Relaxed structures: Fm-3m SrTe(100) on I-42d CuGaSe2(110)

6 cells of SrTe(100) on 3 of CuGaSe2(110), with [001] along [1-11]; the film is strained by +1.7% and −3.8% in the plane and +0.5% along its normal. The learned potential PET-MAD placed the film on the substrate, for up to three pairs of terminations. DFT then relaxed up to 6 Å on each side of the interface, with the rest of the substrate held and the rest of the film rigid, and the same atoms of each slab alone.

The interface (36 Cu, 36 Ga, 72 Se, 36 Sr and 36 Te atoms), relaxed in r2SCAN+rVV10:
216
Lattice="6.7912 0 0 0.2424 19.2926 0 0 0 56" pbc="T T F"
Se 3.39 2.473 7.054
Se 1.207 8.904 7.054
Se 5.816 15.335 7.054
Se 5.645 5.7 7.396
Se 3.462 12.131 7.396
Se 1.279 18.562 7.396
Ga 3.076 0.388 7.974
Cu 5.298 3.41 8
Ga 0.893 6.819 7.974
Cu 3.115 9.841 8
Ga 5.502 13.249 7.974
Cu 0.932 16.271 8
Cu 2.5 3.028 9.196
Cu 0.317 9.459 9.196
Cu 4.925 15.889 9.196
Ga 6.724 0.004 9.393
Se 0.097 2.422 9.409
Se 2.306 5.522 9.404
Ga 4.541 6.434 9.393
Se 4.706 8.853 9.409
Se 6.915 11.953 9.404
Ga 2.358 12.865 9.393
Se 2.523 15.284 9.409
Se 4.732 18.384 9.404
Se 3.437 2.401 11.34
Cu 1.205 6.423 11.349
Se 1.254 8.832 11.34
Cu 5.814 12.854 11.349
Se 5.863 15.263 11.34
Cu 3.631 19.285 11.349
Ga 5.724 3.226 11.364
Se 5.72 5.647 11.384
Ga 3.541 9.657 11.364
Se 3.537 12.078 11.384
Ga 1.358 16.087 11.364
Se 1.354 18.509 11.384
Cu 0 0 13.343
Ga 2.304 3.215 13.343
Se 2.343 5.639 13.328
Cu 4.608 6.431 13.343
Ga 0.121 9.646 13.343
Se 0.16 12.07 13.328
Cu 2.425 12.862 13.343
Ga 4.729 16.077 13.343
Se 4.769 18.501 13.328
Se 6.813 2.399 13.358
Se 4.63 8.83 13.358
Se 2.447 15.261 13.358
Ga 3.396 0 15.321
Se 3.435 2.424 15.336
Cu 5.7 3.215 15.321
Se 5.721 5.615 15.305
Ga 1.213 6.431 15.321
Se 1.252 8.855 15.336
Cu 3.517 9.646 15.321
Se 3.538 12.045 15.305
Ga 5.821 12.862 15.321
Se 5.86 15.286 15.336
Cu 1.334 16.077 15.321
Se 1.355 18.476 15.305
Ga 0 0 17.299
Se 0.039 2.424 17.283
Cu 2.304 3.215 17.299
Se 2.326 5.615 17.314
Ga 4.608 6.431 17.299
Se 4.647 8.855 17.283
Cu 0.121 9.646 17.299
Se 6.934 12.045 17.314
Ga 2.425 12.862 17.299
Se 2.465 15.286 17.283
Cu 4.729 16.077 17.299
Se 4.751 18.476 17.314
Cu 3.396 0 19.276
Se 3.417 2.399 19.261
Ga 5.7 3.215 19.276
Se 5.739 5.639 19.292
Cu 1.213 6.431 19.276
Se 1.234 8.83 19.261
Ga 3.517 9.646 19.276
Se 3.556 12.07 19.292
Cu 5.821 12.862 19.276
Se 5.842 15.261 19.261
Ga 1.334 16.077 19.276
Se 1.373 18.501 19.292
Se 2.343 5.639 21.239
Se 0.16 12.07 21.239
Se 4.769 18.501 21.239
Cu 0 0 21.254
Se 6.813 2.399 21.27
Ga 2.304 3.215 21.254
Cu 4.608 6.431 21.254
Se 4.63 8.83 21.27
Ga 0.121 9.646 21.254
Cu 2.425 12.862 21.254
Se 2.447 15.261 21.27
Ga 4.729 16.077 21.254
Ga 3.396 0 23.232
Se 3.435 2.424 23.247
Cu 5.7 3.215 23.232
Se 5.721 5.615 23.217
Ga 1.213 6.431 23.232
Se 1.252 8.855 23.247
Cu 3.517 9.646 23.232
Se 3.538 12.045 23.217
Ga 5.821 12.862 23.232
Se 5.86 15.286 23.247
Cu 1.334 16.077 23.232
Se 1.355 18.476 23.217
Se 4.671 8.855 25.112
Se 0.103 2.4 25.168
Se 2.411 5.561 25.167
Ga 4.668 6.424 25.215
Cu 6.906 9.687 25.232
Se 0.155 12.088 25.231
Ga 2.434 12.936 25.177
Se 2.401 15.342 25.231
Se 4.746 18.447 25.214
Cu 2.385 3.151 25.296
Cu 4.73 16.022 25.298
Ga 0.247 19.27 25.254
Se 1.306 8.668 27.03
Ga 3.463 9.669 27.048
Se 5.919 5.607 27.123
Cu 3.569 19.255 27.127
Se 3.556 2.38 27.243
Ga 5.839 3.183 27.197
Cu 1.441 6.267 27.202
Se 3.539 12.09 27.163
Ga 1.144 16.105 27.199
Cu 5.922 12.694 27.349
Se 1.286 18.521 27.323
Se 5.689 15.178 27.367
Ga 6.521 10.068 28.083
Cu 4.35 6.611 28.493
Cu 1.928 12.978 28.619
Se 4.644 8.89 28.963
Se 0.265 2.437 29.147
Se 4.649 18.612 29.14
Ga 2.557 3.4 29.207
Se 2.212 15.266 29.19
Se 2.375 5.755 29.286
Ga 4.445 16.278 29.269
Cu 6.683 0.036 29.462
Se 6.828 11.922 29.451
Te 3.601 3.058 31.736
Te 4.485 15.882 32.018
Sr 0.212 3.212 32.135
Sr 3.604 6.403 32.129
Sr 1.004 15.966 32.128
Sr 4.178 19.145 32.083
Te 0.797 19.183 32.056
Te 0.16 6.412 32.281
Sr 0.42 9.634 32.259
Sr 4.177 12.671 32.254
Te 3.777 9.572 32.377
Te 0.818 12.848 32.514
Te 0.343 3.127 35.483
Sr 3.733 3.139 35.547
Te 3.744 6.312 35.531
Sr 0.354 6.376 35.531
Te 0.742 16.033 35.516
Sr 0.679 19.217 35.468
Te 4.077 19.217 35.453
Te 0.466 9.582 35.598
Sr 3.863 9.561 35.595
Te 4.049 12.81 35.578
Sr 4.136 15.996 35.569
Sr 0.643 12.795 35.659
Sr 0.438 3.142 38.889
Te 3.833 3.142 38.889
Te 0.478 6.357 38.889
Sr 3.873 6.357 38.889
Sr 0.518 9.572 38.889
Te 3.914 9.572 38.889
Te 0.559 12.788 38.889
Sr 3.954 12.788 38.889
Sr 0.599 16.003 38.889
Te 3.995 16.003 38.889
Te 0.639 19.219 38.889
Sr 4.035 19.219 38.889
Te 0.438 3.142 42.247
Sr 3.833 3.142 42.247
Sr 0.478 6.357 42.247
Te 3.873 6.357 42.247
Te 0.518 9.572 42.247
Sr 3.914 9.572 42.247
Sr 0.559 12.788 42.247
Te 3.954 12.788 42.247
Te 0.599 16.003 42.247
Sr 3.995 16.003 42.247
Sr 0.639 19.219 42.247
Te 4.035 19.219 42.247
Sr 0.446 3.145 45.606
Te 3.837 3.147 45.56
Te 0.482 6.363 45.56
Sr 3.882 6.36 45.606
Sr 0.526 9.576 45.606
Te 3.918 9.578 45.56
Te 0.563 12.794 45.56
Sr 3.962 12.791 45.606
Sr 0.607 16.006 45.606
Te 3.999 16.009 45.56
Te 0.643 19.224 45.56
Sr 4.043 19.222 45.606
Sr 3.837 3.146 48.825
Sr 0.482 6.362 48.825
Sr 3.918 9.577 48.825
Sr 0.563 12.793 48.825
Sr 3.999 16.008 48.825
Sr 0.644 19.223 48.825
Te 0.442 3.148 48.96
Te 3.878 6.364 48.96
Te 0.522 9.579 48.96
Te 3.958 12.795 48.96
Te 0.603 16.01 48.96
Te 4.039 19.225 48.96

The strained slab of Fm-3m SrTe(100) alone (36 Sr and 36 Te atoms), relaxed in r2SCAN+rVV10:
72
Lattice="6.7912 0 0 0.2424 19.2926 0 0 0 30.24" pbc="T T F"
Te 3.834 3.16 6.729
Te 0.479 6.376 6.729
Te 3.915 9.591 6.729
Te 0.56 12.807 6.729
Te 3.996 16.022 6.729
Te 0.64 19.238 6.729
Sr 0.439 3.159 6.864
Sr 3.874 6.374 6.864
Sr 0.519 9.589 6.864
Sr 3.955 12.805 6.864
Sr 0.6 16.02 6.864
Sr 4.036 19.236 6.864
Te 0.438 3.159 10.128
Sr 3.833 3.157 10.082
Sr 0.478 6.372 10.082
Te 3.874 6.374 10.128
Te 0.519 9.59 10.128
Sr 3.914 9.588 10.082
Sr 0.559 12.803 10.082
Te 3.955 12.805 10.128
Te 0.6 16.02 10.128
Sr 3.995 16.018 10.082
Sr 0.64 19.234 10.082
Te 4.036 19.236 10.128
Sr 0.435 3.155 13.44
Te 3.83 3.155 13.44
Te 0.475 6.37 13.44
Sr 3.871 6.37 13.44
Sr 0.515 9.585 13.44
Te 3.911 9.585 13.44
Te 0.556 12.801 13.44
Sr 3.951 12.801 13.44
Sr 0.596 16.016 13.44
Te 3.992 16.016 13.44
Te 0.637 19.232 13.44
Sr 4.032 19.232 13.44
Te 0.435 3.155 16.798
Sr 3.83 3.155 16.798
Sr 0.475 6.37 16.798
Te 3.871 6.37 16.798
Te 0.515 9.585 16.798
Sr 3.911 9.585 16.798
Sr 0.556 12.801 16.798
Te 3.951 12.801 16.798
Te 0.596 16.016 16.798
Sr 3.992 16.016 16.798
Sr 0.637 19.232 16.798
Te 4.032 19.232 16.798
Te 3.834 3.16 20.111
Te 0.479 6.376 20.111
Te 3.915 9.591 20.111
Te 0.56 12.807 20.111
Te 3.996 16.022 20.111
Te 0.641 19.238 20.111
Sr 0.443 3.158 20.158
Sr 3.879 6.373 20.158
Sr 0.524 9.589 20.158
Sr 3.96 12.804 20.158
Sr 0.605 16.019 20.158
Sr 4.04 19.235 20.158
Sr 3.835 3.159 23.376
Sr 0.48 6.375 23.376
Sr 3.916 9.59 23.376
Sr 0.56 12.806 23.376
Sr 3.996 16.021 23.376
Sr 0.641 19.236 23.376
Te 0.439 3.161 23.511
Te 3.875 6.377 23.511
Te 0.52 9.592 23.511
Te 3.956 12.808 23.511
Te 0.6 16.023 23.511
Te 4.037 19.238 23.511
